Relaxed point defects in BeSiN2 (Pna21)

Each is one defect in a periodic cell, named by the atoms that it adds and removes. Nearby atoms may have rearranged, and its site needn't be the most stable one. Unless it was free, the lattice is the bulk crystal's, which may come from another functional.

Be in place of one N atom (Be33N63Si32, charge +5), loosely relaxed in r2SCAN+rVV10:
128
Lattice="0 5.734 -9.3355 0 -5.734 -9.3355 -9.9306 5.734 0" pbc="T T T"
N -2.09 2.137 -16.911
N -4.575 3.571 -16.905
N -7.079 5.047 -16.891
Si -2.975 0.698 -16.326
Si -5.407 2.162 -16.32
Be -7.868 3.581 -16.301
Be -0.567 -0.961 -16.235
Si -0.627 1.884 -16.171
N -2.876 0.713 -14.592
N -5.367 2.168 -14.574
N -0.398 2.165 -14.558
N -2.908 3.596 -14.561
N -5.393 5.007 -14.557
N -0.431 -0.73 -14.544
N -7.877 3.605 -14.504
N -7.854 6.437 -14.547
Si -2.102 -0.716 -13.988
Be -4.564 0.72 -13.994
Be -7.019 2.142 -14.003
Si -9.504 3.592 -13.968
Si -4.548 3.591 -14.001
Si -7.008 5.016 -13.971
Be -2.139 2.165 -13.943
Be -9.497 6.443 -13.947
N -2.106 -0.698 -12.253
N -4.561 3.581 -12.257
N -9.535 9.306 -12.261
N -4.535 0.714 -12.24
N -6.997 2.121 -12.208
N -2.067 2.134 -12.213
N -7.064 5.023 -12.223
N -2.086 5.034 -12.244
N -9.514 6.485 -12.227
N -4.575 6.456 -12.218
N -7.039 7.865 -12.205
N -9.542 3.544 -12.11
Si -0.507 -3.719 -11.754
Be -7.726 3.549 -11.805
Be -2.924 -2.151 -11.659
Be -0.525 -0.549 -11.725
Si -7.86 0.713 -11.674
Si -5.324 2.143 -11.709
Si -0.431 2.173 -11.651
Be -2.891 3.589 -11.658
Be -5.369 -0.727 -11.646
Si -2.915 0.722 -11.648
Be -5.375 5.013 -11.648
Si -7.873 6.457 -11.639
Si -9.549 3.655 -10.214
N -0.407 -3.579 -9.984
N -5.246 2.16 -9.959
N -2.906 -2.136 -9.885
N -5.394 -0.724 -9.877
N -0.442 -0.67 -9.928
N -2.868 0.696 -9.903
N -7.839 0.771 -9.88
N -0.389 2.173 -9.904
N -2.881 3.608 -9.885
N -5.416 4.977 -9.878
N -0.424 4.998 -9.885
N -7.865 6.402 -9.892
N -2.888 6.437 -9.911
N -5.376 7.899 -9.898
N -7.877 9.353 -9.872
N -7.908 3.509 -9.761
Be -6.762 2.108 -9.55
Be -2.106 -3.578 -9.358
Be -9.609 0.663 -9.446
Si -4.554 -2.153 -9.32
Si -7.019 -0.725 -9.303
Si -2.074 -0.723 -9.327
Be -4.514 0.694 -9.336
Be -2.064 2.149 -9.321
Si -4.506 3.603 -9.333
Si -7.033 5.019 -9.284
Si -2.069 5.023 -9.336
Be -9.519 6.475 -9.315
Be -4.579 6.458 -9.329
Be -7.038 7.886 -9.309
Si -9.509 9.315 -9.318
Be -8.392 2.136 -8.673
N -9.359 1.095 -7.692
N -2.061 -0.705 -7.574
N -4.545 0.72 -7.569
N -7.014 2.162 -7.579
N -4.565 3.576 -7.584
N -2.079 5.055 -7.571
N -4.58 6.467 -7.561
N -9.548 9.313 -7.555
N -2.062 2.134 -7.537
N -7.075 5.024 -7.547
N -9.524 6.468 -7.531
N -7.052 7.873 -7.536
Be -2.924 -2.127 -6.97
Be -5.368 -0.727 -6.978
Si -2.919 0.721 -6.987
Si -5.32 2.142 -6.998
Si -0.434 2.163 -6.964
Be -2.912 3.568 -6.977
Be -5.347 5.03 -6.97
Si -7.876 6.462 -6.959
Be -0.576 -0.425 -6.874
Si -7.804 0.715 -6.91
Be -7.434 3.627 -6.796
N -5.377 2.167 -5.26
N -0.427 -0.744 -5.249
N -2.883 0.693 -5.248
N -0.394 2.178 -5.197
N -7.858 3.605 -5.212
N -2.917 3.602 -5.224
N -5.392 4.998 -5.217
N -7.846 6.437 -5.22
Be -2.114 2.145 -4.667
Si -9.499 3.599 -4.659
Be -9.496 6.443 -4.66
Si -2.084 -0.725 -4.647
Be -4.565 0.712 -4.649
Be -7.023 2.143 -4.608
Si -4.554 3.58 -4.645
Si -7.01 5.041 -4.617
N -2.114 2.116 -2.912
N -4.582 3.562 -2.903
N -7.051 5.032 -2.879
N -9.497 6.423 -2.906
Be -0.424 -0.754 -2.338
Si -2.949 0.695 -2.326
Si -5.397 2.147 -2.308
Be -7.861 3.581 -2.307

Be in place of one N atom (Be33N63Si32, charge -1), loosely relaxed in r2SCAN+rVV10:
128
Lattice="0 5.734 -9.3355 0 -5.734 -9.3355 -9.9306 5.734 0" pbc="T T T"
N -2.114 2.08 -16.896
N -4.562 3.568 -16.921
N -7.042 5.056 -16.921
N -9.538 6.333 -16.893
Be -0.417 -0.769 -16.339
Si -2.926 0.681 -16.333
Si -5.379 2.15 -16.34
Be -7.858 3.589 -16.345
N -0.431 -0.766 -14.565
N -2.895 0.671 -14.586
N -5.352 2.159 -14.592
N -7.865 3.597 -14.576
N -2.896 3.586 -14.56
N -5.384 4.991 -14.569
N -7.845 6.437 -14.586
N -0.468 2.046 -14.488
Si -2.066 -0.738 -14.008
Be -4.542 0.709 -13.993
Be -7.029 2.142 -14.009
Be -2.081 2.111 -13.962
Si -9.506 3.569 -14.013
Si -4.535 3.576 -14.006
Si -7.027 5.019 -14.014
Be -9.536 6.421 -13.964
N -2.102 -0.715 -12.267
N -9.537 3.549 -12.279
N -4.571 3.557 -12.258
N -7.044 5.03 -12.272
N -2.099 5.017 -12.252
N -9.526 9.29 -12.327
N -4.541 0.726 -12.22
N -7.019 2.124 -12.248
N -2.076 2.12 -12.209
N -9.5 6.445 -12.224
N -4.544 6.457 -12.232
N -7.018 7.847 -12.21
Si -0.432 -3.611 -11.713
Be -2.892 -2.164 -11.669
Be -0.42 -0.723 -11.693
Si -7.873 0.726 -11.657
Si -2.903 0.702 -11.657
Si -5.388 2.142 -11.667
Si -0.407 2.158 -11.711
Be -7.843 3.581 -11.698
Be -2.896 3.569 -11.663
Be -5.376 5.004 -11.669
Si -7.867 6.433 -11.663
Be -5.373 -0.722 -11.646
N -0.424 -3.607 -10.002
N -0.439 -0.716 -9.982
N -7.834 3.596 -9.989
N -2.9 -2.146 -9.899
N -5.382 -0.74 -9.888
N -7.848 0.71 -9.912
N -2.881 0.683 -9.911
N -5.362 2.155 -9.917
N -0.387 2.162 -9.947
N -2.905 3.584 -9.898
N -5.378 4.991 -9.904
N -0.427 4.982 -9.919
N -7.832 6.421 -9.913
N -2.883 6.417 -9.928
N -5.352 7.893 -9.914
N -7.867 9.337 -9.898
Be -7.067 2.178 -9.35
Si -9.522 3.577 -9.415
Be -9.518 6.436 -9.354
Be -2.051 -3.606 -9.336
Si -4.534 -2.157 -9.331
Si -7.028 -0.712 -9.332
Si -2.036 -0.734 -9.345
Be -9.545 0.714 -9.336
Be -4.55 0.709 -9.331
Be -2.059 2.134 -9.348
Si -4.543 3.574 -9.339
Si -7.024 4.992 -9.338
Si -2.06 5.002 -9.345
Be -4.549 6.439 -9.333
Be -7.034 7.879 -9.333
Si -9.51 9.31 -9.35
N -2.039 -0.723 -7.592
N -4.547 0.732 -7.564
N -2.058 2.117 -7.569
N -4.573 3.554 -7.589
N -2.104 5.002 -7.594
N -6.939 5.087 -7.582
N -9.482 6.519 -7.576
N -4.549 6.46 -7.566
N -7.018 7.881 -7.561
N -9.535 9.294 -7.6
N -7.09 2.193 -7.543
Be -9.3 3.462 -7.49
Be -2.862 -2.177 -6.999
Be -5.377 -0.72 -7.002
Si -7.911 0.724 -6.996
Si -2.89 0.693 -7.01
Si -5.404 2.146 -7.001
Si -0.417 2.159 -7.009
Be -2.898 3.563 -7.006
Be -5.339 5.037 -6.999
Si -7.851 6.45 -7.004
Si -0.483 -3.722 -6.935
Be -0.325 -0.585 -6.912
Be -7.592 3.762 -6.776
N -2.883 0.683 -5.264
N -5.351 2.151 -5.255
N -0.391 2.155 -5.264
N -7.826 6.421 -5.253
N -0.432 -0.699 -5.195
N -2.908 3.58 -5.237
N -5.363 5.003 -5.211
N -7.752 3.595 -5.116
Si -9.494 3.542 -4.864
Si -2.061 -0.728 -4.659
Be -4.548 0.706 -4.669
Be -2.075 2.13 -4.681
Si -4.54 3.572 -4.662
Be -9.506 6.439 -4.659
Be -7.011 2.137 -4.625
Si -6.988 5.037 -4.604
N -2.075 2.116 -2.929
N -4.573 3.556 -2.915
N -7.032 5.051 -2.874
N -9.496 6.451 -2.918
Be -0.396 -0.755 -2.374
Be -7.882 3.579 -2.359
Si -2.905 0.703 -2.336
Si -5.384 2.138 -2.323

Be in place of one N atom (Be33N63Si32, charge -3), loosely relaxed in r2SCAN+rVV10:
128
Lattice="0 5.734 -9.3355 0 -5.734 -9.3355 -9.9306 5.734 0" pbc="T T T"
N -2.136 2.078 -16.916
N -4.584 3.56 -16.915
N -7.055 5.043 -16.909
N -9.54 6.361 -16.915
Be -0.413 -0.738 -16.342
Si -2.928 0.695 -16.33
Si -5.4 2.136 -16.337
Be -7.874 3.587 -16.347
N -0.429 -0.741 -14.562
N -2.896 0.688 -14.583
N -5.357 2.165 -14.588
N -7.873 3.602 -14.568
N -2.9 3.607 -14.559
N -5.388 5.001 -14.565
N -7.845 6.448 -14.596
N -0.461 2.082 -14.541
Si -2.062 -0.716 -14.003
Be -4.544 0.713 -13.991
Be -7.04 2.136 -14.011
Be -2.046 2.146 -13.981
Si -9.514 3.59 -14.003
Si -4.537 3.586 -14.009
Si -7.035 5.03 -14.019
Be -9.535 6.484 -13.981
N -2.101 -0.702 -12.263
N -9.538 3.57 -12.269
N -4.576 3.566 -12.26
N -7.051 5.042 -12.274
N -4.536 0.735 -12.221
N -7.018 2.126 -12.247
N -2.068 2.138 -12.215
N -2.118 5.027 -12.229
N -9.506 6.468 -12.227
N -4.547 6.47 -12.221
N -7.019 7.852 -12.205
N -9.515 9.331 -12.167
Si -0.417 -3.583 -11.668
Be -2.891 -2.15 -11.659
Be -0.413 -0.702 -11.673
Si -7.871 0.72 -11.656
Si -2.891 0.725 -11.66
Si -5.386 2.148 -11.671
Si -0.389 2.209 -11.706
Be -7.849 3.588 -11.686
Be -2.89 3.578 -11.658
Be -5.383 5.013 -11.668
Si -7.881 6.448 -11.66
Be -5.378 -0.714 -11.646
N -0.407 -3.582 -9.954
N -0.439 -0.719 -9.973
N -7.831 3.589 -9.987
N -2.905 -2.135 -9.894
N -5.383 -0.736 -9.88
N -7.839 0.702 -9.913
N -2.881 0.693 -9.916
N -5.348 2.159 -9.927
N -0.41 2.151 -9.915
N -2.906 3.595 -9.891
N -5.381 4.991 -9.903
N -0.435 5.006 -9.891
N -7.841 6.42 -9.913
N -2.89 6.426 -9.915
N -5.355 7.897 -9.905
N -7.857 9.33 -9.866
Si -9.518 9.312 -9.364
Be -2.057 -3.592 -9.321
Si -4.537 -2.152 -9.321
Si -7.031 -0.719 -9.318
Si -2.033 -0.724 -9.332
Be -9.541 0.72 -9.326
Be -4.542 0.713 -9.327
Be -2.058 2.137 -9.335
Be -7.044 2.162 -9.337
Si -9.493 3.587 -9.283
Si -4.542 3.579 -9.333
Si -7.036 4.985 -9.334
Si -2.059 5.013 -9.331
Be -9.545 6.435 -9.339
Be -4.558 6.44 -9.323
Be -7.049 7.875 -9.318
N -2.139 -0.675 -7.594
N -4.534 0.727 -7.559
N -6.956 2.096 -7.583
N -2.069 2.136 -7.55
N -4.561 3.557 -7.582
N -2.112 5.01 -7.582
N -6.957 5.054 -7.593
N -9.518 6.532 -7.571
N -4.559 6.452 -7.557
N -9.546 9.313 -7.596
N -7.039 7.853 -7.549
Be -9.445 3.673 -7.41
Si -0.452 -3.629 -7.028
Be -2.855 -2.166 -7.001
Be -5.386 -0.716 -7.001
Si -2.911 0.719 -6.986
Si -7.911 0.754 -7.014
Si -5.365 2.13 -6.991
Si -0.421 2.176 -7
Be -2.898 3.576 -6.997
Be -5.364 5.023 -6.992
Si -7.89 6.4 -7.006
Be -0.505 -0.571 -6.928
Be -7.658 3.556 -6.93
Si -9.485 3.608 -5.437
N -0.397 2.18 -5.251
N -7.839 6.412 -5.251
N -0.462 -0.622 -5.158
N -2.895 0.702 -5.237
N -5.338 2.157 -5.243
N -7.735 3.577 -5.15
N -2.906 3.596 -5.223
N -5.365 5.012 -5.207
Be -4.549 0.72 -4.656
Be -2.071 2.142 -4.661
Si -4.543 3.584 -4.656
Si -2.056 -0.714 -4.631
Be -7.036 2.152 -4.628
Si -7.012 5.008 -4.624
Be -9.523 6.449 -4.636
N -2.066 2.128 -2.899
N -4.573 3.563 -2.907
N -7.027 5.055 -2.884
N -9.495 6.483 -2.892
Be -0.38 -0.764 -2.361
Be -7.92 3.589 -2.364
Si -2.906 0.713 -2.32
Si -5.395 2.147 -2.315

Be in place of one N atom (Be33N63Si32, charge +2, atomic moments summing to 0.6 μB), loosely relaxed in r2SCAN+rVV10:
128
Lattice="0 5.734 -9.3355 0 -5.734 -9.3355 -9.9306 5.734 0" pbc="T T T"
N -2.041 2.174 -16.907
N -4.581 3.55 -16.919
N -7.069 5.018 -16.922
N -9.496 6.531 -16.911
Be -0.417 -0.707 -16.338
Si -2.868 0.736 -16.337
Si -5.383 2.136 -16.327
Be -7.864 3.576 -16.334
N -0.418 -0.738 -14.582
N -2.868 0.707 -14.594
N -5.364 2.154 -14.586
N -0.385 2.183 -14.585
N -7.868 3.586 -14.575
N -2.914 3.596 -14.553
N -5.388 4.989 -14.566
N -7.84 6.429 -14.59
Si -2.06 -0.718 -14.016
Be -4.54 0.724 -13.993
Be -7.028 2.146 -13.992
Be -2.078 2.151 -13.996
Si -9.509 3.578 -14.023
Si -4.554 3.573 -13.992
Si -7.025 5.006 -14.012
Be -9.514 6.448 -14.017
N -2.101 -0.706 -12.274
N -9.546 3.555 -12.278
N -7.056 5.024 -12.268
N -9.516 6.467 -12.251
N -4.547 0.723 -12.234
N -7.021 2.111 -12.249
N -2.067 2.131 -12.229
N -4.578 3.561 -12.246
N -2.103 5.025 -12.215
N -4.551 6.455 -12.22
N -7.028 7.855 -12.222
N -9.535 9.3 -12.244
Si -0.437 -3.602 -11.702
Be -2.9 -2.153 -11.672
Be -5.37 -0.728 -11.653
Be -0.437 -0.712 -11.74
Si -7.869 0.71 -11.659
Si -2.91 0.712 -11.675
Si -5.387 2.138 -11.669
Si -0.43 2.144 -11.676
Be -7.843 3.557 -11.743
Be -5.383 5.007 -11.67
Si -7.879 6.44 -11.69
Be -2.905 3.573 -11.649
N -0.464 -0.716 -9.976
N -7.832 3.549 -10.001
N -0.406 -3.58 -9.947
N -2.914 -2.14 -9.897
N -5.39 -0.746 -9.892
N -7.841 0.691 -9.916
N -2.89 0.696 -9.924
N -5.358 2.154 -9.918
N -0.401 2.152 -9.923
N -2.907 3.596 -9.884
N -5.398 4.993 -9.869
N -0.415 4.994 -9.884
N -7.864 6.409 -9.934
N -2.882 6.436 -9.903
N -5.369 7.884 -9.911
N -7.869 9.314 -9.893
Si -9.498 3.591 -9.538
Si -2.082 -0.722 -9.355
Be -7.023 2.126 -9.355
Si -7.05 4.976 -9.403
Be -9.541 6.439 -9.421
Be -2.076 -3.578 -9.339
Si -4.552 -2.163 -9.333
Si -7.029 -0.733 -9.336
Be -9.513 0.721 -9.339
Be -4.562 0.703 -9.346
Be -2.084 2.139 -9.345
Si -4.544 3.571 -9.335
Si -2.058 5.014 -9.333
Be -4.557 6.444 -9.328
Be -7.04 7.862 -9.348
Si -9.508 9.304 -9.344
Be -9.012 4.606 -7.74
N -2.12 -0.702 -7.583
N -4.559 0.708 -7.57
N -7.001 2.119 -7.558
N -2.075 2.111 -7.565
N -4.571 3.558 -7.578
N -7.305 4.928 -7.623
N -2.076 5.038 -7.585
N -4.534 6.451 -7.552
N -7.031 7.823 -7.567
N -9.533 9.253 -7.593
N -9.539 6.331 -7.541
Si -0.397 -3.507 -7
Be -2.92 -2.156 -6.986
Be -5.391 -0.743 -6.994
Si -7.869 0.706 -6.997
Si -2.947 0.717 -6.99
Si -5.354 2.118 -6.991
Si -0.453 2.14 -7.002
Be -2.877 3.586 -6.992
Be -5.192 4.998 -6.93
Si -7.863 6.469 -6.95
Be -0.716 -0.513 -6.756
Be -7.498 3.479 -6.788
N -0.39 2.143 -5.266
N -0.454 -0.723 -5.161
N -2.886 0.689 -5.246
N -5.357 2.154 -5.248
N -7.843 3.591 -5.182
N -2.902 3.593 -5.235
N -5.38 4.986 -5.231
N -7.84 6.419 -5.235
Be -2.083 2.139 -4.662
Si -2.106 -0.729 -4.605
Be -4.565 0.7 -4.648
Be -7.02 2.11 -4.625
Si -9.506 3.581 -4.646
Si -4.531 3.563 -4.649
Si -7.003 5.022 -4.623
Be -9.52 6.457 -4.626
N -2.076 2.122 -2.903
N -4.576 3.555 -2.912
N -7.047 5.024 -2.899
N -9.508 6.455 -2.891
Be -0.413 -0.725 -2.314
Si -2.918 0.715 -2.312
Si -5.392 2.137 -2.322
Be -7.858 3.572 -2.32

Be in place of one N atom (Be33N63Si32, charge +4, atomic moments summing to 0.4 μB), loosely relaxed in r2SCAN+rVV10:
128
Lattice="0 5.734 -9.3355 0 -5.734 -9.3355 -9.9306 5.734 0" pbc="T T T"
N -2.072 2.15 -16.911
N -4.572 3.57 -16.908
N -7.06 5.027 -16.893
Be -0.481 -0.81 -16.292
Si -2.921 0.719 -16.326
Si -5.393 2.153 -16.321
Be -7.863 3.569 -16.306
N -2.876 0.714 -14.588
N -5.365 2.167 -14.574
N -0.39 2.17 -14.575
N -2.905 3.598 -14.562
N -5.39 5.002 -14.553
N -0.421 -0.726 -14.541
N -7.875 3.6 -14.506
N -7.845 6.428 -14.547
Si -2.09 -0.711 -14.003
Be -4.552 0.72 -13.997
Be -7.02 2.14 -14
Be -2.104 2.156 -13.975
Si -9.507 3.599 -13.974
Si -4.542 3.585 -13.998
Si -7.007 5.009 -13.967
Be -9.515 6.458 -13.975
N -2.106 -0.698 -12.259
N -4.565 3.575 -12.251
N -9.534 9.304 -12.254
N -4.538 0.716 -12.235
N -7.005 2.117 -12.21
N -2.064 2.134 -12.219
N -7.064 5.02 -12.22
N -2.089 5.032 -12.246
N -9.514 6.484 -12.231
N -4.571 6.455 -12.218
N -7.036 7.861 -12.207
N -9.545 3.548 -12.104
Be -7.733 3.546 -11.774
Si -0.496 -3.716 -11.741
Be -2.92 -2.148 -11.662
Be -0.517 -0.564 -11.737
Si -7.861 0.705 -11.67
Si -2.914 0.723 -11.657
Si -5.338 2.14 -11.697
Si -0.431 2.168 -11.653
Be -2.892 3.584 -11.659
Be -5.368 -0.728 -11.648
Be -5.375 5.011 -11.646
Si -7.876 6.455 -11.644
Si -9.551 3.657 -10.181
N -0.391 -3.589 -9.962
N -2.904 -2.134 -9.89
N -5.392 -0.73 -9.879
N -0.449 -0.666 -9.926
N -7.846 0.744 -9.884
N -2.877 0.7 -9.908
N -5.286 2.158 -9.945
N -0.393 2.167 -9.904
N -2.895 3.604 -9.886
N -5.414 4.982 -9.877
N -0.431 4.981 -9.896
N -7.865 6.402 -9.894
N -2.883 6.436 -9.911
N -5.372 7.896 -9.9
N -7.876 9.342 -9.875
N -7.9 3.516 -9.78
Be -6.818 2.095 -9.495
Be -9.59 0.625 -9.426
Be -2.106 -3.576 -9.335
Si -4.55 -2.156 -9.321
Si -7.018 -0.735 -9.306
Si -2.081 -0.717 -9.326
Be -4.526 0.698 -9.334
Be -2.07 2.15 -9.321
Si -4.52 3.596 -9.33
Si -7.033 5.018 -9.286
Si -2.072 5.017 -9.328
Be -9.522 6.475 -9.311
Be -4.568 6.456 -9.319
Be -7.036 7.88 -9.31
Si -9.51 9.307 -9.317
Be -8.504 2.181 -8.57
N -9.412 0.915 -7.652
N -2.073 -0.695 -7.576
N -4.555 0.727 -7.565
N -7.058 2.146 -7.573
N -4.578 3.573 -7.582
N -2.075 5.049 -7.575
N -4.551 6.469 -7.556
N -9.54 9.318 -7.559
N -2.066 2.14 -7.54
N -7.078 5.022 -7.549
N -9.525 6.474 -7.53
N -7.04 7.863 -7.539
Be -2.917 -2.136 -6.981
Be -5.366 -0.732 -6.977
Si -2.921 0.729 -6.986
Si -5.346 2.147 -6.995
Si -0.437 2.176 -6.965
Be -2.901 3.585 -6.982
Be -5.341 5.032 -6.969
Si -7.878 6.461 -6.961
Si -0.499 -3.594 -6.942
Be -0.553 -0.478 -6.896
Si -7.829 0.671 -6.915
Be -7.527 3.628 -6.813
N -5.38 2.167 -5.257
N -0.427 -0.736 -5.241
N -2.886 0.698 -5.246
N -0.394 2.181 -5.198
N -7.857 3.606 -5.203
N -2.914 3.602 -5.225
N -5.388 5.001 -5.216
N -7.845 6.435 -5.222
Si -2.082 -0.722 -4.652
Be -4.565 0.712 -4.651
Be -2.108 2.149 -4.667
Si -9.505 3.593 -4.656
Be -9.501 6.444 -4.663
Be -7.026 2.141 -4.615
Si -4.55 3.582 -4.65
Si -7.008 5.038 -4.622
N -2.105 2.115 -2.905
N -4.58 3.559 -2.906
N -7.049 5.028 -2.882
N -9.498 6.422 -2.903
Be -0.427 -0.759 -2.336
Si -2.944 0.694 -2.324
Si -5.395 2.145 -2.31
Be -7.862 3.578 -2.31

Be in place of one N atom (Be33N63Si32, charge -2, atomic moments summing to 0.7 μB), loosely relaxed in r2SCAN+rVV10:
128
Lattice="0 5.734 -9.3355 0 -5.734 -9.3355 -9.9306 5.734 0" pbc="T T T"
N -2.113 2.08 -16.902
N -4.568 3.553 -16.918
N -7.043 5.028 -16.925
N -9.521 6.356 -16.905
Be -0.407 -0.748 -16.342
Si -2.918 0.687 -16.335
Si -5.39 2.132 -16.341
Be -7.861 3.577 -16.348
N -0.425 -0.76 -14.566
N -2.895 0.672 -14.587
N -5.354 2.153 -14.591
N -7.868 3.591 -14.572
N -2.898 3.596 -14.557
N -5.383 4.989 -14.568
N -7.839 6.429 -14.594
N -0.47 2.037 -14.507
Si -2.06 -0.73 -14.005
Be -4.542 0.702 -13.995
Be -7.034 2.131 -14.012
Be -2.072 2.117 -13.976
Si -9.507 3.575 -14.004
Si -4.537 3.572 -14.009
Si -7.027 5.012 -14.015
Be -9.532 6.432 -13.975
N -9.525 9.301 -12.359
N -2.096 -0.713 -12.264
N -9.532 3.557 -12.27
N -4.573 3.555 -12.26
N -7.045 5.026 -12.27
N -4.537 0.723 -12.223
N -7.016 2.119 -12.246
N -2.074 2.124 -12.218
N -2.114 5.019 -12.236
N -9.497 6.447 -12.229
N -4.543 6.46 -12.226
N -7.017 7.84 -12.212
Si -0.417 -3.593 -11.672
Be -2.886 -2.16 -11.662
Be -5.372 -0.726 -11.653
Be -0.41 -0.722 -11.673
Si -7.868 0.716 -11.659
Si -2.895 0.708 -11.66
Si -5.384 2.138 -11.671
Si -0.395 2.179 -11.741
Be -7.849 3.575 -11.678
Be -2.895 3.569 -11.661
Be -5.377 5.002 -11.67
Si -7.871 6.431 -11.66
N -0.404 -3.594 -9.957
N -0.435 -0.724 -9.967
N -0.388 2.167 -9.96
N -7.832 3.581 -9.965
N -2.897 -2.142 -9.893
N -5.379 -0.748 -9.89
N -7.836 0.695 -9.915
N -2.875 0.685 -9.916
N -5.348 2.151 -9.924
N -2.903 3.587 -9.897
N -5.376 4.984 -9.906
N -0.423 4.986 -9.924
N -7.833 6.413 -9.913
N -2.881 6.421 -9.918
N -5.351 7.89 -9.912
N -7.866 9.326 -9.906
Be -2.054 2.135 -9.353
Be -9.531 6.435 -9.352
Si -9.509 9.31 -9.359
Be -2.047 -3.6 -9.319
Si -4.53 -2.161 -9.326
Si -7.025 -0.729 -9.336
Si -2.029 -0.73 -9.333
Be -9.533 0.714 -9.332
Be -4.541 0.704 -9.333
Be -7.042 2.155 -9.336
Si -9.498 3.582 -9.299
Si -4.538 3.571 -9.335
Si -7.025 4.981 -9.335
Si -2.052 5.004 -9.344
Be -4.551 6.434 -9.329
Be -7.04 7.867 -9.329
N -2.089 -0.694 -7.586
N -4.533 0.715 -7.567
N -6.989 2.113 -7.566
N -2.058 2.129 -7.566
N -4.561 3.55 -7.585
N -2.098 5.005 -7.593
N -6.951 5.054 -7.589
N -9.505 6.543 -7.579
N -4.547 6.45 -7.564
N -7.028 7.853 -7.559
N -9.536 9.312 -7.605
Be -9.445 3.647 -7.372
Si -0.452 -3.677 -6.968
Be -2.855 -2.173 -6.997
Be -5.375 -0.732 -7.004
Si -7.891 0.719 -7.01
Si -2.9 0.709 -6.999
Si -5.366 2.123 -6.998
Si -0.417 2.179 -7.006
Be -2.893 3.568 -7.006
Be -5.348 5.023 -6.996
Si -7.879 6.408 -7.007
Be -0.444 -0.526 -6.891
Be -7.62 3.614 -6.88
N -0.395 2.17 -5.259
N -7.835 6.408 -5.254
N -0.468 -0.628 -5.161
N -2.895 0.698 -5.25
N -5.338 2.148 -5.25
N -7.732 3.569 -5.154
N -2.901 3.585 -5.232
N -5.361 5 -5.214
Si -9.504 3.576 -5.067
Be -4.549 0.711 -4.663
Be -2.07 2.136 -4.667
Si -4.536 3.573 -4.661
Si -2.073 -0.713 -4.639
Be -7.015 2.131 -4.634
Si -6.998 5.011 -4.629
Be -9.52 6.453 -4.641
N -2.063 2.119 -2.906
N -4.569 3.553 -2.912
N -7.031 5.044 -2.892
N -9.493 6.47 -2.898
Be -0.388 -0.76 -2.395
Be -7.9 3.578 -2.392
Si -2.904 0.709 -2.323
Si -5.389 2.137 -2.321

Be in place of one Si atom (Be33N64Si31, charge -2), loosely relaxed in r2SCAN+rVV10:
128
Lattice="0 5.734 -9.3355 0 -5.734 -9.3355 -9.9306 5.734 0" pbc="T T T"
N -2.063 2.138 -16.891
N -4.574 3.569 -16.922
N -7.055 5.032 -16.922
N -9.512 6.465 -16.891
Be -0.408 -0.707 -16.335
Si -2.896 0.726 -16.339
Si -5.388 2.149 -16.337
Be -7.863 3.585 -16.333
N -0.423 -0.737 -14.563
N -2.878 0.699 -14.589
N -5.357 2.168 -14.588
N -0.402 2.159 -14.586
N -7.874 3.601 -14.563
N -2.904 3.603 -14.56
N -5.388 4.999 -14.563
N -7.841 6.433 -14.589
Si -2.059 -0.717 -13.996
Be -4.549 0.716 -13.998
Be -7.04 2.147 -13.995
Be -2.06 2.145 -14.003
Si -9.514 3.58 -13.982
Si -4.541 3.585 -13.999
Si -7.03 5.016 -13.997
Be -9.526 6.458 -14.002
N -2.098 -0.702 -12.258
N -9.537 3.567 -12.251
N -4.573 3.566 -12.253
N -7.051 5.04 -12.257
N -2.092 5.035 -12.251
N -9.537 9.3 -12.258
N -4.543 0.735 -12.229
N -7.023 2.128 -12.237
N -2.062 2.13 -12.225
N -9.504 6.471 -12.236
N -4.543 6.471 -12.23
N -7.025 7.866 -12.228
Be -2.885 -2.151 -11.659
Be -5.38 -0.716 -11.665
Si -7.876 0.723 -11.662
Si -2.902 0.711 -11.655
Si -5.393 2.149 -11.66
Si -0.418 2.146 -11.665
Be -2.894 3.585 -11.662
Be -5.384 5.017 -11.654
Si -7.873 6.447 -11.657
Si -0.416 -3.567 -11.593
Be -0.393 -0.733 -11.597
Be -7.878 3.586 -11.597
N -0.415 -3.588 -9.898
N -2.904 -2.131 -9.899
N -5.388 -0.737 -9.895
N -0.414 -0.715 -9.904
N -7.84 0.697 -9.922
N -2.885 0.693 -9.912
N -5.348 2.16 -9.92
N -0.396 2.17 -9.922
N -7.857 3.582 -9.902
N -2.906 3.601 -9.893
N -5.388 5.006 -9.891
N -0.422 4.993 -9.898
N -7.834 6.436 -9.918
N -2.89 6.428 -9.919
N -5.358 7.903 -9.918
N -7.87 9.334 -9.895
Be -2.016 -3.571 -9.342
Si -4.53 -2.148 -9.336
Si -7.03 -0.712 -9.337
Si -1.999 -0.731 -9.346
Be -4.547 0.718 -9.335
Be -9.538 0.777 -9.338
Be -2.071 2.139 -9.337
Be -7.087 2.194 -9.343
Be -9.504 3.586 -9.321
Si -4.551 3.588 -9.34
Si -7.067 4.966 -9.348
Si -2.057 5.021 -9.339
Be -9.538 6.392 -9.346
Be -4.558 6.444 -9.334
Be -7.041 7.87 -9.335
Si -9.512 9.317 -9.336
N -2.093 -0.704 -7.586
N -4.544 0.733 -7.559
N -7.025 2.129 -7.559
N -2.061 2.132 -7.562
N -4.571 3.566 -7.588
N -7.046 5.036 -7.586
N -2.09 5.033 -7.588
N -9.507 6.473 -7.558
N -4.542 6.47 -7.558
N -7.026 7.868 -7.56
N -9.537 9.304 -7.587
N -9.524 3.586 -7.548
Si -0.398 -3.538 -7.035
Be -2.882 -2.149 -7.007
Be -0.387 -0.759 -7.031
Be -5.38 -0.718 -7.001
Si -7.877 0.724 -7.006
Si -2.9 0.709 -7.006
Si -5.395 2.149 -7.004
Si -0.417 2.145 -7.002
Be -7.913 3.59 -7.034
Be -2.895 3.584 -7.002
Be -5.389 5.017 -7.008
Si -7.872 6.441 -7.008
N -2.878 0.7 -5.253
N -5.357 2.167 -5.253
N -0.395 2.167 -5.255
N -7.841 6.435 -5.254
N -0.422 -0.726 -5.215
N -7.863 3.598 -5.216
N -2.904 3.601 -5.23
N -5.387 5.001 -5.227
Si -2.055 -0.715 -4.664
Be -4.551 0.72 -4.664
Be -2.063 2.148 -4.653
Be -7.04 2.151 -4.665
Si -9.512 3.58 -4.682
Si -4.542 3.585 -4.667
Si -7.03 5.014 -4.667
Be -9.524 6.455 -4.652
N -2.058 2.135 -2.895
N -4.576 3.567 -2.921
N -7.054 5.035 -2.918
N -9.508 6.477 -2.893
Be -0.405 -0.71 -2.331
Si -2.9 0.726 -2.326
Si -5.389 2.15 -2.328
Be -7.864 3.585 -2.334
